Relaxed structures from a DFT study of a Si dangling bond (backed by three Si, a model of the Pb1 centre) near the interface of SiO2 on Si(001) (model 4)

They can include metastable forms and reference structures, such as a clean host or a free molecule. Learned potentials proposed many of the starting structures, and made any amorphous part.

A periodic cell (H11O218Si330, charge -1), relaxed in HSE06:
559
Lattice="11.5491 11.5491 0 -11.5491 11.5491 0 0.6552 -0.0234 34.7783" pbc="T T T"
O -3.77 7.358 0.301
Si 10.606 11.535 0.272
Si -1.047 11.554 0.265
O -3.764 18.892 0.305
Si -5.374 11.207 0.39
Si 6.18 11.209 0.384
Si -10.067 11.522 0.515
Si -5.325 7.722 0.589
Si 6.233 7.716 0.588
O -1.609 13.04 0.572
O 10.009 13.029 0.567
Si 1.336 3.9 0.831
Si 1.318 11.54 0.823
Si 1.326 15.507 0.829
O -5.303 12.739 0.934
O 6.22 12.741 0.93
Si -1.051 4.179 0.958
Si -1.062 15.747 0.965
O -5.977 6.34 1.126
O 5.569 6.342 1.129
Si -0.904 7.699 1.125
Si 1.485 7.683 1.111
Si -0.889 19.257 1.124
Si 1.504 19.283 1.119
O -1.835 10.735 1.416
O 9.706 10.731 1.382
O -5.637 15.313 1.713
O 5.912 15.316 1.714
Si 1.844 1.83 1.971
Si -1.684 2.234 2.036
Si 1.873 13.502 2.045
Si -1.723 13.811 2.046
Si -5.563 9.552 2.055
Si 6.011 9.551 2.052
Si -9.637 9.796 2.129
Si 1.983 5.693 2.247
Si 1.939 9.687 2.208
Si -5.59 13.736 2.204
Si 5.982 13.741 2.204
Si -5.696 16.837 2.334
Si 5.855 16.84 2.335
Si 1.984 17.286 2.258
Si -1.599 5.886 2.383
Si -1.669 9.444 2.409
Si -1.599 17.455 2.389
Si -1.647 21.018 2.395
Si -7.59 9.601 3.345
Si -7.678 13.416 3.319
Si 4.009 9.594 3.377
Si 3.912 13.431 3.359
Si 0.127 1.913 3.543
Si -3.667 5.715 3.515
Si -3.715 9.511 3.541
Si 7.859 9.515 3.537
Si -3.629 13.494 3.47
Si 7.947 13.488 3.456
Si -3.67 17.266 3.516
Si 3.917 5.622 3.597
Si 0.091 13.472 3.558
Si 3.921 17.18 3.601
Si 0.232 21.186 3.748
Si 0.219 5.735 3.787
Si 0.199 9.629 3.774
Si 0.218 17.301 3.792
Si -7.582 7.68 4.794
Si 3.977 7.661 4.807
Si -7.555 11.516 4.755
Si -3.662 11.521 4.811
Si 3.999 11.517 4.774
Si 7.894 11.523 4.808
Si -3.639 3.803 4.899
Si -3.739 7.616 4.911
Si -7.637 15.233 4.882
Si 3.923 15.254 4.903
Si -3.646 15.36 4.906
Si -3.735 19.17 4.909
Si 0.141 3.76 5.004
Si -11.387 11.592 4.979
Si 0.156 11.596 4.992
Si 0.144 15.326 5.008
Si 0.193 7.678 5.062
Si 0.188 19.25 5.059
Si -5.627 11.538 6.147
Si -5.684 7.656 6.212
Si 5.875 7.652 6.219
Si -9.418 11.535 6.248
Si 5.936 11.539 6.154
Si -5.647 15.328 6.182
Si 5.917 15.332 6.188
Si -1.782 3.807 6.323
Si 2.072 3.751 6.323
Si -1.807 7.653 6.281
Si 2.146 7.675 6.316
Si -1.802 11.526 6.273
Si 2.131 11.534 6.256
Si 9.758 11.526 6.266
Si 2.073 15.303 6.33
Si -1.785 15.354 6.323
Si -1.806 19.203 6.282
Si 2.142 19.228 6.311
Si -5.64 9.607 7.542
Si 5.911 9.605 7.545
Si -1.788 5.74 7.64
Si 2.108 5.715 7.627
Si -9.435 9.617 7.636
Si -1.794 9.585 7.613
Si 2.112 9.614 7.64
Si -5.62 13.43 7.572
Si 5.934 13.432 7.577
Si -5.657 17.26 7.557
Si -1.786 17.29 7.64
Si 2.106 17.273 7.628
Si 5.893 17.267 7.557
Si -1.794 21.137 7.61
Si -9.443 13.406 7.675
Si -1.798 13.428 7.655
Si 2.105 13.409 7.68
Si 9.754 13.427 7.651
Si -3.737 5.739 8.938
Si -3.732 9.581 8.935
Si 7.82 9.582 8.936
Si -3.737 17.282 8.936
Si 0.147 1.867 8.985
Si 0.16 5.731 8.959
Si 4.021 5.715 8.981
Si -7.512 9.609 8.986
Si 0.146 9.578 8.96
Si 4.038 9.609 8.987
Si -7.508 13.448 8.991
Si -3.727 13.439 8.981
Si 0.145 13.416 8.989
Si 4.043 13.448 8.992
Si 7.828 13.439 8.982
Si 0.159 17.282 8.961
Si 4.021 17.265 8.98
Si 0.148 21.129 8.956
Si 0.151 3.813 10.326
Si 0.158 7.643 10.319
Si 4.029 7.649 10.323
Si -3.723 7.654 10.301
Si 7.828 7.651 10.299
Si -7.516 11.535 10.346
Si -3.726 11.492 10.298
Si 0.123 11.494 10.33
Si 4.033 11.535 10.348
Si 7.824 11.492 10.3
Si 11.673 11.494 10.328
Si -3.716 15.385 10.319
Si 0.15 15.364 10.327
Si 7.834 15.387 10.316
Si 0.158 19.195 10.318
Si 4.03 19.198 10.322
Si -7.517 15.365 10.365
Si 4.032 15.367 10.365
Si -9.481 11.497 11.645
Si 2.068 11.497 11.646
Si -1.79 3.848 11.673
Si 2.076 3.81 11.683
Si -5.608 7.64 11.704
Si -1.788 7.648 11.652
Si 2.092 7.624 11.668
Si 5.942 7.639 11.703
Si -5.596 11.527 11.705
Si -1.821 11.513 11.665
Si 5.954 11.527 11.706
Si 9.729 11.513 11.664
Si -5.592 15.389 11.727
Si -1.79 15.396 11.674
Si 2.076 15.359 11.684
Si 5.959 15.389 11.726
Si -1.788 19.197 11.651
Si 2.092 19.173 11.667
Si 2.041 1.865 12.996
Si -5.634 9.581 13.019
Si -1.787 9.574 12.992
Si 2.092 9.562 12.982
Si 5.916 9.581 13.018
Si 9.762 9.574 12.991
Si 2.041 13.415 12.998
Si -1.856 13.463 13.001
Si 9.693 13.463 13
Si 2.093 21.112 12.981
Si 2.092 5.716 13.075
Si 5.97 5.742 13.126
Si -1.779 5.758 13.073
Si -5.537 13.461 13.059
Si 6.012 13.462 13.059
Si -1.779 17.307 13.073
Si 2.092 17.266 13.075
Si 5.97 17.291 13.126
Si 0.06 1.892 14.304
Si -3.707 9.613 14.339
Si 0.165 9.596 14.303
Si 7.842 9.613 14.339
Si -7.526 13.353 14.254
Si 0.06 13.441 14.305
Si 4.024 13.353 14.255
Si 0.165 21.144 14.302
Si 0.149 5.771 14.431
Si -7.562 9.504 14.364
Si 3.988 9.504 14.364
Si 0.149 17.32 14.431
Si 4.021 5.69 14.453
Si -3.654 5.778 14.527
Si -3.66 13.548 14.538
Si 7.889 13.549 14.538
Si 4.021 17.239 14.453
Si -3.654 17.327 14.526
Si -7.502 11.454 15.636
Si 0.139 11.519 15.64
Si 4.048 11.454 15.635
Si 11.688 11.519 15.638
Si 0.049 3.783 15.701
Si 0.153 7.752 15.749
Si -3.626 11.506 15.711
Si 7.923 11.506 15.711
Si -7.579 15.201 15.655
Si 3.97 15.202 15.656
Si 0.049 15.332 15.701
Si 0.153 19.301 15.749
Si 3.981 7.626 15.801
Si -3.719 7.778 15.787
Si 7.83 7.778 15.787
Si 3.981 19.175 15.801
Si -3.554 3.938 16.05
Si -3.554 15.488 16.049
Si 2.009 3.363 16.827
Si 2.009 14.912 16.827
Si -9.449 11.838 16.855
Si 2.1 11.837 16.855
Si -1.776 8.146 17.05
Si -5.568 11.592 16.977
Si 5.981 11.592 16.977
Si -1.775 19.695 17.05
Si -5.637 7.608 17.143
Si 5.912 7.608 17.144
Si 2.04 7.712 17.149
Si -1.713 11.258 17.053
Si 9.837 11.258 17.053
Si 2.04 19.261 17.149
O -4.775 15.551 17.176
O 6.774 15.55 17.177
O 2.036 1.83 17.404
Si -1.598 3.958 17.393
O 2.037 13.379 17.403
Si -6.12 14.657 17.393
Si 5.429 14.656 17.394
Si -1.598 15.507 17.393
O -5.605 13.129 17.488
O 5.944 13.129 17.488
O -1.716 9.7 17.587
O 9.834 9.701 17.586
H -5.59 6.27 17.783
H 5.96 6.27 17.782
O 1.98 4.338 18.119
O 1.98 15.886 18.119
O -9.409 10.892 18.164
O 2.143 10.892 18.165
O -5.48 10.644 18.31
O 6.069 10.644 18.31
O -1.649 12.264 18.344
O 9.902 12.264 18.344
O -1.803 7.197 18.376
O -1.803 18.746 18.376
Si 1.851 5.879 18.564
Si 1.851 17.428 18.564
Si -5.962 9.184 18.84
Si 5.588 9.183 18.84
Si 2.436 9.424 18.766
O -6.909 14.847 18.8
O 4.64 14.845 18.801
Si 2.435 20.974 18.766
Si -1.202 5.791 18.931
Si -1.201 17.34 18.931
Si -1.709 2.217 18.977
Si -1.709 13.767 18.977
O -7.549 9.265 19.139
O 4.001 9.263 19.14
O 0.381 5.997 19.244
O 0.381 17.546 19.244
O 3.101 6.105 19.547
O 3.102 17.652 19.547
O -3.111 13.92 19.783
O 8.437 13.917 19.78
O -0.519 2.468 20.067
O -0.518 14.016 20.066
O 1.644 9.459 20.182
O 1.644 21.008 20.182
O -5.238 8.817 20.252
O 6.313 8.818 20.252
H -1.403 9.632 20.319
Si -6.969 14.354 20.344
Si 4.58 14.352 20.345
H -1.401 21.182 20.319
O -1.903 5.547 20.373
O -1.903 17.096 20.372
O 5.41 6.383 20.696
O -5.518 13.806 20.739
O 6.031 13.802 20.738
O 5.409 17.932 20.696
Si 3.949 5.721 20.848
O -10.641 11.998 20.782
O 0.909 11.998 20.782
O -7.937 13.138 20.811
O 3.611 13.138 20.814
Si 3.949 17.269 20.849
O 4.128 4.141 21.131
Si -3.992 13.975 21.129
Si 7.557 13.972 21.127
O 4.129 15.689 21.132
Si -5.234 7.578 21.299
Si 6.316 7.579 21.3
Si 0.146 1.75 21.355
Si -10.161 10.555 21.353
Si 1.388 10.554 21.353
Si 0.145 13.297 21.355
O -3.732 7.066 21.492
O -3.731 18.615 21.493
Si -2.262 6.441 21.679
Si -1.199 9.259 21.721
Si -2.26 17.99 21.679
Si -1.198 20.809 21.72
O -1.202 7.64 21.881
O -3.848 15.379 21.925
O 7.701 15.378 21.921
O -1.201 19.19 21.88
O 3.101 6.342 22.056
O 3.098 17.888 22.055
O 0.999 2.82 22.236
O -8.805 10.944 22.155
O 2.743 10.942 22.157
Si -7.921 12.319 22.25
O -3.542 12.83 22.183
O 8.009 12.829 22.182
O 0.996 14.368 22.238
O 0.222 9.871 22.254
Si 3.626 12.318 22.253
O -0.956 12.682 22.35
O 0.222 21.421 22.254
O 10.596 12.686 22.353
O -2.442 9.867 22.572
O 9.108 9.867 22.572
H -6.561 11.932 22.617
H 4.986 11.933 22.622
O -5.858 7.978 22.734
O 5.692 7.979 22.735
O -2.228 5.493 23.002
O -2.224 17.043 23.002
Si -2.279 12.943 23.203
Si 9.27 12.944 23.204
Si -3.113 4.177 23.319
Si -3.109 15.727 23.321
O -8.509 13.32 23.396
O 3.036 13.318 23.399
Si 1.919 2.921 23.589
Si 2.849 5.98 23.594
Si 1.915 14.468 23.591
Si 2.846 17.527 23.594
O -2.238 2.903 23.8
O 2.562 4.398 23.765
O -2.233 14.451 23.798
O 2.559 15.946 23.767
O 1.561 6.856 24.042
O 1.556 18.402 24.04
Si -2.789 10.262 24.094
Si 8.761 10.262 24.094
Si -6.154 7.546 24.26
Si 5.399 7.545 24.26
O -2.386 11.818 24.346
O 9.164 11.818 24.346
O 4.203 6.456 24.372
O -4.365 10.141 24.375
O 7.183 10.142 24.372
O 4.199 18.006 24.371
O -4.184 16.004 24.494
O 7.357 16.005 24.488
O 1.068 2.638 24.945
O -4.803 6.932 24.925
O 6.751 6.931 24.923
O 1.062 14.186 24.947
O -1.962 9.256 25.029
O 9.585 9.254 25.029
O -6.499 8.868 25.128
O 5.054 8.866 25.131
Si 0.931 7.065 25.504
Si 0.929 18.614 25.504
Si -4.303 5.577 25.636
Si -5.419 9.994 25.587
Si 6.134 9.992 25.587
Si -4.299 17.126 25.64
O -0.369 6.115 25.723
O -0.371 17.665 25.728
O 0.441 8.582 25.833
O 0.44 20.132 25.83
O -6.218 11.363 25.869
O 5.332 11.359 25.873
O 5.238 13.95 25.915
O -6.317 13.953 25.916
H -6.077 14.83 26.229
H 5.478 14.826 26.228
Si -1.048 9.045 26.333
Si -1.047 20.598 26.332
O -2.888 5.699 26.382
O -2.889 17.253 26.392
Si 0.943 2.302 26.518
O 2.12 6.563 26.477
Si 0.938 13.848 26.52
O 2.118 18.11 26.474
O -0.277 1.28 26.77
Si -6.037 12.659 26.822
Si 5.515 12.656 26.824
O -0.273 12.817 26.774
O -5.401 16.685 26.756
O 6.149 16.683 26.756
Si -1.48 6.253 26.903
O -4.57 9.534 26.902
O 6.989 9.533 26.899
Si -1.479 17.807 26.91
O -9.265 13.122 27.025
O 2.285 13.128 27.026
O -1.628 7.831 27.241
O -1.116 10.388 27.183
O 10.436 10.396 27.174
O -1.624 19.386 27.245
O 0.716 3.617 27.428
O -4.536 12.615 27.41
O 7.014 12.607 27.415
O 0.701 15.159 27.432
O -8.844 10.683 27.943
O 2.709 10.686 27.939
Si -0.881 11.808 27.877
Si 10.67 11.816 27.872
Si 2.609 6.583 28.005
Si 2.606 18.131 28.003
Si 5.733 5.915 28.129
O 4.139 6.099 28.128
O -7.02 12.572 28.122
O 4.53 12.577 28.123
Si 5.731 17.464 28.128
O 4.138 17.653 28.123
O -0.966 5.451 28.206
O -4.99 7.297 28.244
O 6.558 7.299 28.242
Si -8.603 12.269 28.213
Si 2.948 12.273 28.211
O -0.964 17.004 28.214
Si -5.114 8.912 28.294
Si 6.45 8.914 28.294
O -6.684 9.237 28.264
O 4.881 9.254 28.27
O 2.483 8.107 28.497
O -2.198 12.506 28.465
O 9.352 12.51 28.463
O 2.467 19.652 28.498
Si 0.372 4.632 28.636
Si 0.371 16.18 28.639
Si -8.202 9.425 28.72
Si 3.36 9.431 28.714
Si -3.719 12.892 28.764
Si 7.831 12.889 28.767
O 1.634 5.628 28.858
O 1.64 17.167 28.854
O 0.088 11.486 29.118
O 11.64 11.495 29.11
O 7.636 14.449 29.147
O -3.906 14.451 29.148
O -5.366 16.608 29.399
O 6.175 16.605 29.399
O -4.331 9.521 29.563
O 7.245 9.519 29.559
O -9.231 12.643 29.672
O 2.316 12.643 29.671
O 0.106 3.909 30.038
O -4.26 12.063 30.028
O 7.296 12.059 30.033
O 0.115 15.46 30.047
Si -4.812 15.308 30.165
Si 6.734 15.309 30.164
O -8.148 9.713 30.284
O 3.409 9.725 30.279
Si 0.959 0.472 30.357
Si 0.96 12.022 30.357
O -6.103 14.521 30.745
O 5.442 14.52 30.747
H -4.411 6.837 30.843
Si -4.248 10.626 30.761
Si 7.332 10.62 30.762
H 7.156 6.824 30.858
O 0.084 1.567 31.144
O 0.082 13.115 31.147
O 1.323 10.811 31.372
O -3.897 15.803 31.404
O 7.649 15.803 31.401
O 1.312 22.35 31.358
Si 0.131 3.148 31.462
O -4.678 7.475 31.504
O 6.861 7.474 31.495
Si 0.132 14.697 31.468
Si -9.021 9.77 31.627
Si 2.537 9.771 31.618
O -5.534 10.546 31.723
O 6.038 10.527 31.72
O -2.889 10.559 31.652
O 8.685 10.563 31.655
O 2.014 8.298 32.05
O 2.008 19.842 32.056
O 1.469 3.35 32.313
O 4.357 7.122 32.297
Si -6.541 14.172 32.274
Si 5.017 14.165 32.276
O 1.467 14.878 32.332
O 4.356 18.666 32.286
O -1.084 3.665 32.38
O 4.543 12.64 32.354
O -7.023 12.653 32.351
O -1.081 15.215 32.386
Si -5.641 7.016 32.712
Si 5.912 7.017 32.714
O -7.964 10.254 32.733
O 3.592 10.26 32.731
Si 4.951 11.125 32.75
O 3.918 3.668 32.817
Si -6.626 11.141 32.761
O 3.916 15.191 32.835
O 2.216 17.276 32.834
O 2.211 5.736 32.861
Si 2.866 7.205 32.91
Si 2.868 18.752 32.907
Si -4.356 15.765 32.972
Si 7.196 15.767 32.97
O -1.987 8.73 33.204
Si -2.331 10.308 33.157
Si 9.246 10.326 33.169
O -5.224 14.42 33.193
O 6.332 14.417 33.192
O -5.285 17.063 33.191
O 6.258 17.059 33.189
O -1.995 20.287 33.218
Si 2.457 4.175 33.278
O -1.476 6.123 33.321
Si 2.46 15.727 33.272
O -1.476 17.678 33.319
O -0.947 11.081 33.568
O 10.623 11.085 33.577
Si -1.517 4.521 33.694
Si -1.522 16.079 33.693
O -3.089 4.177 33.946
O -5.39 8.031 33.949
O -3.089 15.723 33.946
O 6.165 8.033 33.95
Si -1.756 7.474 34.19
O -3.448 10.793 34.228
O 8.093 10.812 34.21
Si -1.748 19.03 34.196
O -6.045 11.103 34.253
O 5.491 11.092 34.259
O 2.9 7.701 34.438
H 2.747 11.557 34.353
O 2.913 19.213 34.44
